Relaxed structures: I4/mmm TiAl3(112) on P-62m TaN(10-11)

2 cells of TiAl3(112) on 2 of TaN(10-11), with [11-1] along [1-210]; the film is strained by +2.7% and −0.8% in the plane and −0.2% along its normal. The learned potential PET-MAD placed the film on the substrate, for up to three pairs of terminations. DFT then relaxed up to 6 Å on each side of the interface, with the rest of the substrate held and the rest of the film rigid, and the same atoms of each slab alone.

The interface (36 Al, 30 N, 30 Ta and 12 Ti atoms), relaxed in r2SCAN+rVV10:
108
Lattice="5.1927 0 0 0 10.7074 0 0 0 38.4" pbc="T T F"
N 0.972 4.712 6.937
N 3.568 10.066 6.937
Ta 0.039 3.071 7.535
Ta 2.635 8.425 7.535
N 0.6 1.016 7.722
N 3.196 6.369 7.722
Ta 2.591 0.841 7.816
Ta 5.188 6.194 7.816
Ta 2.62 4.362 8.192
Ta 0.024 9.716 8.192
N 3.585 2.397 8.736
N 0.989 7.751 8.736
N 1.011 3.247 9.31
N 3.607 8.601 9.31
Ta 5.19 1.418 9.84
Ta 2.594 6.772 9.84
N 3.156 4.728 10.239
Ta 5.182 4.753 10.231
N 0.559 10.082 10.239
Ta 2.585 10.106 10.231
Ta 2.6 2.679 10.638
Ta 0.004 8.033 10.638
N 3.611 0.853 11.199
N 1.015 6.206 11.199
N 1.013 1.682 11.732
N 3.61 7.036 11.732
Ta 2.596 5.2 12.281
Ta 0 10.553 12.281
Ta 0 3.152 12.688
N 3.153 3.152 12.688
N 0.557 8.506 12.688
Ta 2.596 8.506 12.688
Ta 2.59 1.111 13.09
Ta 0 6.454 13.094
N 1.022 4.628 13.649
N 3.612 9.99 13.627
N 1 0.109 14.164
N 3.625 5.441 14.177
Ta 2.6 3.623 14.745
Ta 5.186 8.978 14.719
N 3.152 1.573 15.125
Ta 5.192 1.591 15.13
N 0.574 6.923 15.115
Ta 2.611 6.938 15.11
Ta 2.58 10.232 15.512
Ta 0.025 4.877 15.568
N 3.627 8.415 16.047
N 1.031 3.058 16.098
N 3.591 3.887 16.604
N 0.959 9.274 16.588
Ta 0.043 7.368 17.142
Ta 2.586 1.962 17.195
N 3.117 10.687 17.454
Ta 5.123 0.047 17.618
N 0.633 5.353 17.632
Ta 2.666 5.407 17.611
Ta 5.125 3.279 17.932
Ta 2.542 8.661 17.899
N 3.688 6.976 18.357
N 0.996 1.58 18.571
Ti 0.702 5.456 19.784
Al 3.679 1.562 20.128
Al 3.473 4.21 20.102
Al 0.896 8.271 20.058
Ti 1.015 0.223 20.22
Al 1.19 2.816 20.245
Al 3.389 6.946 20.195
Al 3.632 9.674 20.222
Al 4.639 5.536 22.34
Al 2.092 1.522 22.419
Ti 4.671 2.866 22.386
Al 2.046 4.218 22.422
Al 1.995 6.893 22.415
Ti 4.643 8.225 22.352
Al 2.076 9.549 22.427
Al 4.706 0.199 22.471
Ti 3.162 0.2 24.669
Al 0.564 1.544 24.669
Al 3.161 2.877 24.669
Al 0.566 4.211 24.67
Ti 3.162 5.554 24.669
Al 0.564 6.897 24.669
Al 3.161 8.231 24.669
Al 0.566 9.565 24.67
Al 1.682 0.2 26.946
Al 4.279 1.534 26.946
Ti 1.682 2.877 26.945
Al 4.277 4.22 26.945
Al 1.682 5.554 26.946
Al 4.279 6.888 26.946
Ti 1.682 8.231 26.945
Al 4.277 9.574 26.945
Al 2.793 1.546 29.215
Al 0.23 2.878 29.178
Al 2.796 4.209 29.214
Al 2.793 6.9 29.215
Al 0.23 8.232 29.178
Al 2.796 9.563 29.214
Ti 0.184 0.202 29.266
Ti 0.184 5.555 29.266
Ti 3.961 2.881 31.41
Ti 3.961 8.235 31.41
Al 3.709 0.205 31.522
Al 1.289 1.578 31.479
Al 1.288 4.184 31.477
Al 3.709 5.559 31.522
Al 1.289 6.932 31.479
Al 1.288 9.537 31.477

The strained slab of I4/mmm TiAl3(112) alone (36 Al and 12 Ti atoms), relaxed in r2SCAN+rVV10:
48
Lattice="5.1927 0 0 0 10.7074 0 0 0 25.6" pbc="T T F"
Al 1.163 2.868 7.028
Al 1.163 8.221 7.028
Al 3.582 1.483 7.113
Al 3.582 4.252 7.112
Al 3.582 6.837 7.113
Al 3.582 9.605 7.112
Ti 0.936 0.191 7.214
Ti 0.936 5.544 7.214
Ti 4.707 2.868 9.325
Ti 4.707 8.221 9.325
Al 4.662 0.191 9.428
Al 2.092 1.519 9.393
Al 2.092 4.216 9.393
Al 4.662 5.544 9.428
Al 2.092 6.873 9.393
Al 2.092 9.57 9.393
Ti 3.21 0.191 11.665
Al 0.613 1.534 11.665
Al 3.21 2.867 11.666
Al 0.615 4.201 11.666
Ti 3.21 5.544 11.665
Al 0.613 6.887 11.665
Al 3.21 8.221 11.666
Al 0.615 9.555 11.666
Al 1.731 0.19 13.942
Al 4.328 1.524 13.942
Ti 1.731 2.867 13.942
Al 4.326 4.21 13.941
Al 1.731 5.544 13.942
Al 4.328 6.878 13.942
Ti 1.731 8.221 13.942
Al 4.326 9.564 13.941
Al 2.842 1.537 16.211
Al 0.278 2.868 16.174
Al 2.845 4.199 16.21
Al 2.842 6.89 16.211
Al 0.278 8.222 16.174
Al 2.845 9.553 16.21
Ti 0.233 0.192 16.262
Ti 0.233 5.545 16.262
Ti 4.01 2.871 18.406
Ti 4.01 8.225 18.406
Al 3.758 0.195 18.518
Al 1.338 1.569 18.476
Al 1.337 4.174 18.474
Al 3.758 5.549 18.518
Al 1.338 6.922 18.476
Al 1.337 9.527 18.474
